Relaxed structures: P-3m1 Ba3MgNb2O9(01-11) on Pm-3m SrTiO3(100)

1 cell of Ba3MgNb2O9(01-11) on 3 of SrTiO3(100), with [2-1-10] along [011]; the film is strained by −4.2% and −4.4% in the plane and +3.8% along its normal. The learned potential PET-MAD placed the film on the substrate, for up to three pairs of terminations. DFT then relaxed up to 6 Å on each side of the interface, with the rest of the substrate held and the rest of the film rigid, and the same atoms of each slab alone.

The interface (15 Ba, 5 Mg, 10 Nb, 90 O, 15 Sr and 15 Ti atoms), relaxed in r2SCAN+rVV10:
150
Lattice="3.902 3.902 0 -7.804 3.902 0 0 0 51.84" pbc="T T F"
O -1.954 1.948 6.578
O 1.948 1.948 6.578
O -1.954 5.85 6.578
Sr -7.8 3.904 6.786
Sr -3.898 3.904 6.786
Sr 0.004 3.904 6.786
O -0.001 1.949 8.524
Ti -1.95 1.952 8.478
Ti 1.952 1.952 8.478
O -5.854 3.9 8.523
O -1.952 3.9 8.523
O 1.95 3.9 8.523
O -3.903 5.851 8.524
Ti -1.95 5.854 8.478
O -0.001 5.851 8.524
Sr 0.002 0.001 10.532
O -1.952 1.949 10.489
O 1.95 1.949 10.489
Sr -3.9 3.903 10.532
Sr 0.002 3.903 10.532
O -1.952 5.851 10.489
O -3.902 1.951 12.424
Ti -1.951 1.951 12.424
O 0 1.951 12.424
Ti 1.951 1.951 12.424
O -5.853 3.902 12.424
O -1.951 3.902 12.424
O 1.951 3.902 12.424
O -3.902 5.853 12.424
Ti -1.951 5.853 12.424
Sr 0 0 14.375
O -1.951 1.951 14.375
O 1.951 1.951 14.375
Sr -3.902 3.902 14.375
Sr 0 3.902 14.375
O -1.951 5.853 14.375
O -3.902 1.951 16.326
Ti -1.951 1.951 16.326
O 0 1.951 16.326
Ti 1.951 1.951 16.326
O -5.853 3.902 16.326
O -1.951 3.902 16.326
O 1.951 3.902 16.326
O -3.902 5.853 16.326
Ti -1.951 5.853 16.326
Sr 0 0 18.277
O -1.951 1.951 18.277
O 1.951 1.951 18.277
Sr -3.902 3.902 18.277
Sr 0 3.902 18.277
O -1.951 5.853 18.277
O -3.886 1.947 20.225
Ti -1.965 1.952 20.195
O 0.004 1.955 20.218
Ti 1.936 1.953 20.223
O -5.848 3.909 20.231
O -1.944 3.892 20.226
O 1.961 3.905 20.217
O -3.903 5.852 20.231
Ti -1.966 5.854 20.253
O -1.937 5.846 22.15
O -1.925 1.929 22.182
O 1.929 1.978 22.183
Sr -3.922 3.915 22.181
Sr -0.017 3.911 22.163
Sr -3.896 7.791 22.175
O -3.879 1.95 24.088
Ti -1.964 1.957 24.051
O 0 1.952 24.134
Ti 1.934 1.961 24.12
O -5.848 3.912 24.08
O -1.943 3.885 24.087
O 1.958 3.908 24.135
O -3.907 5.852 24.078
Ti -1.965 5.858 24.182
O -1.941 5.844 26.042
O -1.959 1.962 26.244
O 1.947 1.958 26.168
Ba -3.914 3.913 26.155
Ba -0.015 3.916 26.153
Ba -3.887 7.789 26.164
Nb -2.006 2.008 28.238
O -5.859 3.913 28.244
O -3.911 5.86 28.244
Mg -1.948 5.851 28.24
O -3.885 1.945 28.308
O -0.004 1.95 28.265
O -1.94 3.887 28.308
O 1.952 3.907 28.265
Nb -5.794 5.796 28.306
O -5.844 5.847 30.25
O -1.946 1.948 30.365
Ba -3.906 3.908 30.379
Ba 0.004 3.899 30.382
Ba -3.89 7.794 30.381
O -1.953 5.857 30.519
Nb -1.886 1.887 32.543
O -0.003 1.944 32.46
O -5.825 3.886 32.536
O -1.946 3.897 32.5
O 1.942 3.908 32.461
Mg -5.844 5.847 32.498
O 0.009 5.845 32.501
O -3.882 5.853 32.54
Nb -2 5.905 32.452
O -1.929 1.934 34.485
Ba -3.891 3.892 34.614
Ba 0.013 3.892 34.615
O -1.94 5.846 34.616
Ba -3.893 7.795 34.614
O 1.952 1.951 34.744
Mg -1.937 1.939 36.73
Nb 1.908 1.997 36.684
O -5.842 3.892 36.731
O -1.954 3.902 36.692
O -3.888 5.84 36.733
O 0.003 5.841 36.691
O 0.025 1.946 36.771
O 1.985 3.88 36.768
Nb -1.88 5.783 36.775
O -1.923 5.83 38.716
Ba -3.883 3.886 38.847
Ba 0.014 3.888 38.845
O -5.836 5.84 38.848
Ba -3.886 7.788 38.846
O -1.944 1.946 38.976
Nb -1.984 1.987 40.885
O -5.838 3.893 40.919
O -3.891 5.839 40.918
O 0.014 1.929 40.976
O -1.916 3.862 41.011
O 1.97 3.889 40.976
Nb -5.768 5.77 41.031
Mg -1.925 5.829 40.982
O 0.042 5.822 41.014
O -5.819 5.821 42.953
O -1.935 1.941 43.124
Ba 0.043 3.862 43.148
Ba -3.898 3.897 43.172
O -1.911 5.81 43.194
Ba -3.852 7.756 43.166
Nb -1.869 1.873 45.065
Nb -1.969 5.87 45.094
O -0.007 1.929 45.16
O -5.806 3.832 45.202
O 1.973 3.913 45.164
Mg -5.822 5.824 45.214
O -3.833 5.808 45.194
O -1.914 3.86 45.277
O 0.044 5.819 45.257

The strained slab of P-3m1 Ba3MgNb2O9(01-11) alone (15 Ba, 5 Mg, 10 Nb and 45 O atoms), relaxed in r2SCAN+rVV10:
75
Lattice="3.902 3.902 0 -7.804 3.902 0 0 0 33.6" pbc="T T F"
O -1.935 5.837 7.15
O -1.95 1.954 7.418
O 1.92 1.987 7.393
Ba -3.916 3.923 7.356
Ba -0.074 3.981 7.373
Ba -3.806 7.713 7.37
Mg -1.944 5.851 9.33
O -3.887 1.946 9.433
Nb -1.997 2.002 9.38
O -0.01 1.95 9.426
O -5.859 3.909 9.375
O -1.938 3.891 9.433
O 1.951 3.915 9.426
Nb -5.802 5.806 9.42
O -3.905 5.862 9.376
O -5.844 5.849 11.399
O -1.953 1.958 11.531
Ba -3.913 3.917 11.54
Ba -3.888 7.795 11.548
Ba 0.007 3.899 11.555
O -1.952 5.858 11.682
O -0.004 1.948 13.621
O 1.941 3.911 13.622
Nb -2.001 5.908 13.613
O -3.894 1.947 13.662
Nb -1.887 1.89 13.704
O -5.826 3.889 13.698
O -1.947 3.901 13.661
Mg -5.845 5.851 13.659
O -3.883 5.857 13.701
O -1.93 1.938 15.646
Ba -3.892 3.895 15.776
Ba 0.012 3.895 15.776
O -1.941 5.849 15.777
Ba -3.894 7.799 15.775
O 1.951 1.955 15.906
Nb 1.907 2.001 17.845
Mg -1.938 1.943 17.891
O 0.024 1.949 17.933
O -5.843 3.895 17.892
O -1.955 3.906 17.853
O 1.984 3.884 17.929
O -3.889 5.843 17.894
Nb -1.881 5.787 17.936
O 0.002 5.844 17.852
O -1.924 5.834 19.878
Ba -3.884 3.89 20.008
Ba 0.013 3.891 20.007
O -5.837 5.844 20.009
Ba -3.887 7.792 20.007
O -1.946 1.95 20.137
Nb -1.986 1.99 22.046
O 0.013 1.932 22.137
O -5.839 3.896 22.08
O 1.969 3.893 22.137
O -3.892 5.843 22.079
Mg -1.927 5.833 22.143
O -1.917 3.866 22.172
Nb -5.769 5.774 22.192
O 0.041 5.826 22.175
O -5.821 5.824 24.114
O -1.936 1.945 24.285
Ba -3.899 3.9 24.333
Ba 0.042 3.866 24.309
Ba -3.853 7.76 24.327
O -1.912 5.813 24.355
Nb -1.87 1.877 26.226
O -0.009 1.933 26.321
O 1.972 3.917 26.325
Nb -1.97 5.874 26.255
O -5.808 3.836 26.363
O -1.915 3.864 26.438
Mg -5.824 5.827 26.375
O -3.834 5.812 26.355
O 0.043 5.822 26.418

The interface (15 Ba, 5 Mg, 10 Nb, 90 O, 15 Sr and 15 Ti atoms), relaxed in r2SCAN+rVV10:
150
Lattice="3.902 3.902 0 -7.804 3.902 0 0 0 51.84" pbc="T T F"
O -3.856 1.979 6.565
O 0.046 1.979 6.565
O -5.815 3.936 6.559
O -1.913 3.936 6.559
O 1.989 3.936 6.559
O -3.856 5.881 6.565
Ti -2.012 1.905 6.653
Ti 1.89 1.905 6.653
Ti -2.012 5.807 6.653
Sr -3.937 3.886 8.393
Sr -0.035 3.886 8.393
Sr 3.867 3.886 8.393
O -1.932 1.957 8.493
O -5.834 5.859 8.493
O -1.932 5.859 8.493
O -3.88 1.952 10.444
O 0.022 1.952 10.444
O -5.825 3.902 10.444
O -1.923 3.902 10.444
O 1.979 3.902 10.444
O -3.88 5.854 10.444
Ti -1.994 1.948 10.461
Ti 1.908 1.948 10.461
Ti -1.994 5.85 10.461
Sr 0 0 12.383
O -1.951 1.951 12.383
O 1.951 1.951 12.383
Sr -3.902 3.902 12.383
Sr 0 3.902 12.383
O -1.951 5.853 12.383
O -3.902 1.951 14.334
Ti -1.951 1.951 14.334
O 0 1.951 14.334
Ti 1.951 1.951 14.334
O -5.853 3.902 14.334
O -1.951 3.902 14.334
O 1.951 3.902 14.334
O -3.902 5.853 14.334
Ti -1.951 5.853 14.334
Sr 0 0 16.285
O -1.951 1.951 16.285
O 1.951 1.951 16.285
Sr -3.902 3.902 16.285
Sr 0 3.902 16.285
O -1.951 5.853 16.285
O -3.902 1.951 18.236
Ti -1.951 1.951 18.236
O 0 1.951 18.236
Ti 1.951 1.951 18.236
O -5.853 3.902 18.236
O -1.951 3.902 18.236
O 1.951 3.902 18.236
O -3.902 5.853 18.236
Ti -1.951 5.853 18.236
Sr -0.008 0.004 20.181
O -1.965 1.967 20.191
O 1.951 1.954 20.166
Sr -3.918 3.915 20.173
Sr 0.015 3.883 20.179
O -1.932 5.836 20.186
Ti -1.96 1.952 22.126
O -0.009 1.953 22.133
O -5.848 3.886 22.113
O 1.953 3.915 22.132
O -3.882 5.853 22.113
Ti -1.957 5.851 22.096
O -3.905 1.955 22.165
O -1.947 3.91 22.165
Ti -5.857 5.848 22.183
O -5.822 5.829 24.024
Sr -0.012 0.006 24.06
O -1.959 1.962 24.095
Sr -3.924 3.921 24.062
Sr 0.03 3.868 24.076
O -1.974 5.878 24.122
Nb -1.889 1.89 26.135
O -0.006 1.957 26.065
O -5.84 3.886 26.142
O -1.946 3.908 26.074
O 1.944 3.909 26.066
Mg -5.847 5.848 26.077
O -3.885 5.844 26.143
Nb -2.007 5.91 26.1
O -0.004 5.851 26.074
O -1.942 1.945 28.096
Ba -0.004 0.006 28.216
Ba -3.895 3.897 28.22
Ba 0.014 3.89 28.209
O -1.941 5.845 28.2
O 1.947 1.956 28.367
Mg -1.941 1.943 30.318
Nb 1.901 2.003 30.297
O -5.841 3.89 30.338
O -1.949 3.907 30.295
O -3.887 5.844 30.338
O -0.003 5.851 30.293
O 0.021 1.935 30.391
O 1.97 3.883 30.389
Nb -1.882 5.786 30.399
O -1.923 5.83 32.331
Ba -3.883 3.886 32.462
Ba 0.014 3.887 32.46
O -5.836 5.84 32.462
Ba -3.886 7.788 32.461
O -1.945 1.946 32.591
Nb -1.989 1.991 34.53
O -5.851 3.896 34.539
O -3.894 5.835 34.538
O -3.871 1.94 34.618
O 0.02 1.932 34.579
O -1.912 3.874 34.615
O 1.967 3.886 34.578
Nb -5.777 5.777 34.621
Mg -1.931 5.836 34.576
O -5.819 5.825 36.563
O -1.929 1.933 36.694
Ba -3.882 3.882 36.692
Ba 0.022 3.88 36.693
Ba -3.878 7.782 36.693
O -1.939 5.842 36.823
O 0.014 1.928 38.77
O -5.808 3.869 38.846
O -1.929 3.881 38.809
O 1.959 3.891 38.77
Mg -5.828 5.83 38.808
O -3.866 5.836 38.849
O 0.025 5.828 38.811
Nb -1.983 5.888 38.762
Nb -1.869 1.87 38.853
O -1.917 1.919 40.779
Ba -3.877 3.88 40.91
Ba 0.045 3.859 40.928
O -1.918 5.822 40.935
Ba -3.883 7.788 40.919
O -5.829 5.83 41.064
Nb 1.933 1.971 43.044
O -5.828 3.862 43.048
O -1.929 3.888 43.036
O 0.016 5.833 43.036
Mg -1.925 1.927 43.148
O 0.036 1.915 43.092
O 1.989 3.867 43.092
O -3.862 5.816 43.05
Nb -1.873 5.777 43.084
Ba -0.062 0.067 45.1
Ba -3.792 3.796 45.097
Ba 0.052 3.855 45.117
O -5.799 5.798 45.078
O -1.916 5.82 45.05
O -1.94 1.935 45.308

The strained slab of P-3m1 Ba3MgNb2O9(01-11) alone (15 Ba, 5 Mg, 10 Nb and 45 O atoms), relaxed in r2SCAN+rVV10:
75
Lattice="3.902 3.902 0 -7.804 3.902 0 0 0 33.6" pbc="T T F"
O -1.957 3.92 7.13
O -3.914 1.96 7.172
Mg 1.951 1.957 7.227
O 1.939 3.951 7.239
Nb -1.904 1.915 7.349
O -0.037 1.976 7.255
O -5.849 3.863 7.271
O -3.865 5.848 7.294
Nb -2 5.903 7.377
O -1.966 1.979 9.241
Ba -0.017 0.022 9.277
Ba -3.919 3.92 9.3
Ba 0.031 3.881 9.275
O -1.933 5.835 9.31
O 1.947 1.958 9.498
O -3.913 1.958 11.424
Nb 1.896 2.011 11.421
O -1.953 3.918 11.425
O 0.018 1.942 11.531
Mg -1.946 1.952 11.47
O -5.846 3.889 11.464
O 1.967 3.889 11.525
O -3.886 5.847 11.469
Nb -1.886 5.793 11.565
O -1.925 5.835 13.47
Ba -3.885 3.89 13.601
Ba 0.012 3.892 13.599
O -5.838 5.845 13.602
Ba -3.887 7.793 13.6
O -1.946 1.95 13.73
O 0.018 1.937 15.718
Nb -1.99 1.996 15.67
O -5.852 3.901 15.678
O 1.966 3.891 15.717
O -3.895 5.84 15.677
Mg -1.933 5.84 15.716
O -3.873 1.945 15.757
O -1.913 3.879 15.754
Nb -5.778 5.782 15.761
O -5.821 5.829 17.702
O -1.931 1.937 17.834
Ba -3.884 3.887 17.831
Ba 0.02 3.885 17.832
Ba -3.88 7.787 17.833
O -1.941 5.847 17.962
O 0.012 1.932 19.909
O -1.931 3.885 19.949
O 1.957 3.895 19.91
Mg -5.829 5.835 19.947
Nb -1.985 5.893 19.901
Nb -1.871 1.875 19.992
O -5.81 3.874 19.986
O -3.867 5.841 19.989
O 0.024 5.833 19.95
O -1.919 1.924 21.918
Ba -3.879 3.884 22.049
Ba 0.043 3.864 22.067
O -1.92 5.827 22.074
Ba -3.885 7.792 22.058
O -5.831 5.835 22.203
O 0.034 1.92 24.231
Nb 1.931 1.976 24.183
O -5.83 3.866 24.188
O -1.931 3.892 24.176
O 1.988 3.872 24.232
O -3.864 5.821 24.189
Nb -1.875 5.782 24.224
O 0.015 5.838 24.175
Mg -1.927 1.931 24.287
Ba -0.064 0.071 26.239
Ba -3.794 3.801 26.236
O -5.801 5.803 26.217
O -1.917 5.824 26.19
Ba 0.05 3.859 26.256
O -1.942 1.94 26.447

The interface (15 Ba, 5 Mg, 10 Nb, 90 O, 15 Sr and 15 Ti atoms), relaxed in r2SCAN+rVV10:
150
Lattice="3.902 3.902 0 -7.804 3.902 0 0 0 53.76" pbc="T T F"
O -1.954 1.948 7.392
O 1.948 1.948 7.392
O -1.954 5.85 7.392
Sr -7.8 3.904 7.6
Sr -3.898 3.904 7.6
Sr 0.004 3.904 7.6
O -0.001 1.949 9.338
Ti -1.95 1.952 9.292
Ti 1.952 1.952 9.292
O -5.854 3.9 9.337
O -1.952 3.9 9.337
O 1.95 3.9 9.337
O -3.903 5.851 9.338
Ti -1.95 5.854 9.292
O -0.001 5.851 9.338
Sr 0.002 0.001 11.346
O -1.952 1.949 11.303
O 1.95 1.949 11.303
Sr -3.9 3.903 11.346
Sr 0.002 3.903 11.346
O -1.952 5.851 11.303
O -3.902 1.951 13.239
Ti -1.951 1.951 13.239
O 0 1.951 13.239
Ti 1.951 1.951 13.239
O -5.853 3.902 13.239
O -1.951 3.902 13.239
O 1.951 3.902 13.239
O -3.902 5.853 13.239
Ti -1.951 5.853 13.239
Sr 0 0 15.189
O -1.951 1.951 15.189
O 1.951 1.951 15.189
Sr -3.902 3.902 15.189
Sr 0 3.902 15.189
O -1.951 5.853 15.189
O -3.902 1.951 17.14
Ti -1.951 1.951 17.14
O 0 1.951 17.14
Ti 1.951 1.951 17.14
O -5.853 3.902 17.14
O -1.951 3.902 17.14
O 1.951 3.902 17.14
O -3.902 5.853 17.14
Ti -1.951 5.853 17.14
Sr 0 0 19.091
O -1.951 1.951 19.091
O 1.951 1.951 19.091
Sr -3.902 3.902 19.091
Sr 0 3.902 19.091
O -1.951 5.853 19.091
O 0.015 1.949 21.023
O -3.886 1.954 21.021
Ti -1.995 1.953 21.022
Ti 1.907 1.954 21.042
O -1.93 3.897 21.034
O 1.965 3.908 21.042
O -3.887 5.849 21.019
Ti -1.992 5.85 21.038
O -5.841 3.899 21.073
O -1.917 1.962 22.985
O 1.988 1.99 22.979
Sr -3.962 3.916 23.002
Sr -0.063 3.893 23.004
Sr 3.834 3.897 22.999
O -1.918 5.802 22.983
O -3.853 1.95 24.739
O 0.042 1.946 24.74
O -3.85 5.856 24.75
Ti -2.093 1.93 24.88
Ti 1.806 1.901 24.908
Ti -2.087 5.922 24.901
O -5.796 3.904 24.987
O -1.89 3.896 25.141
O 1.999 3.904 25.1
O -1.861 1.933 26.926
O -1.823 5.844 26.928
O -5.752 5.869 26.915
Mg -5.645 3.906 27.187
Nb 2.206 3.857 27.221
Nb -1.824 3.953 27.184
O -7.67 3.906 27.37
O 0.11 3.875 27.418
O -3.676 3.895 27.491
O 2.11 3.879 29.166
Ba -3.724 1.942 29.308
Ba 0.182 1.948 29.306
O -1.771 3.918 29.299
Ba -3.735 5.858 29.311
O -5.699 3.902 29.446
O -1.782 1.958 31.346
O 0.165 3.902 31.417
Mg 2.127 3.897 31.424
Nb -5.736 3.955 31.383
O -5.666 5.837 31.449
O -1.787 5.839 31.405
Nb -1.716 3.839 31.48
O -7.617 3.892 31.499
O -3.73 3.884 31.454
O -1.761 3.881 33.415
Ba -3.721 1.936 33.545
Ba 0.176 1.938 33.544
O -5.674 3.891 33.546
Ba -3.723 5.838 33.544
O 2.119 3.898 33.674
O -3.732 3.886 35.621
Nb 2.075 3.944 35.614
O -1.786 5.849 35.622
O -1.75 1.925 35.698
Nb -5.614 3.828 35.705
O -7.622 3.885 35.663
Mg -1.769 3.886 35.66
O 0.193 3.893 35.701
O -5.675 5.839 35.661
O -5.657 3.875 37.646
Ba -3.72 1.933 37.775
Ba 0.184 1.931 37.776
O 2.135 3.885 37.778
Ba -3.716 5.833 37.777
O -1.777 3.893 37.906
Nb -1.821 3.938 39.846
O -1.767 1.931 39.893
Nb 2.195 3.822 39.937
O -7.628 3.88 39.853
Mg -5.665 3.881 39.891
O -3.704 3.887 39.933
O 0.187 3.879 39.894
O -5.683 5.843 39.854
O -1.744 5.822 39.93
O 2.147 3.872 41.863
Ba -3.715 1.93 41.993
Ba 0.207 1.91 42.011
O -1.756 3.873 42.018
Ba -3.721 5.838 42.002
O -5.667 3.881 42.147
O -1.767 1.938 44.12
Nb -5.709 3.924 44.127
O -3.7 3.867 44.134
O 0.178 3.884 44.119
O -1.764 5.814 44.132
Nb -1.711 3.828 44.168
O -7.606 3.868 44.175
Mg 2.139 3.879 44.232
O -5.652 5.82 44.176
O -1.754 3.87 46.134
Ba -3.63 1.847 46.18
Ba 0.214 1.905 46.2
O -5.637 3.849 46.161
Ba -3.802 5.921 46.184
O 2.124 3.888 46.391
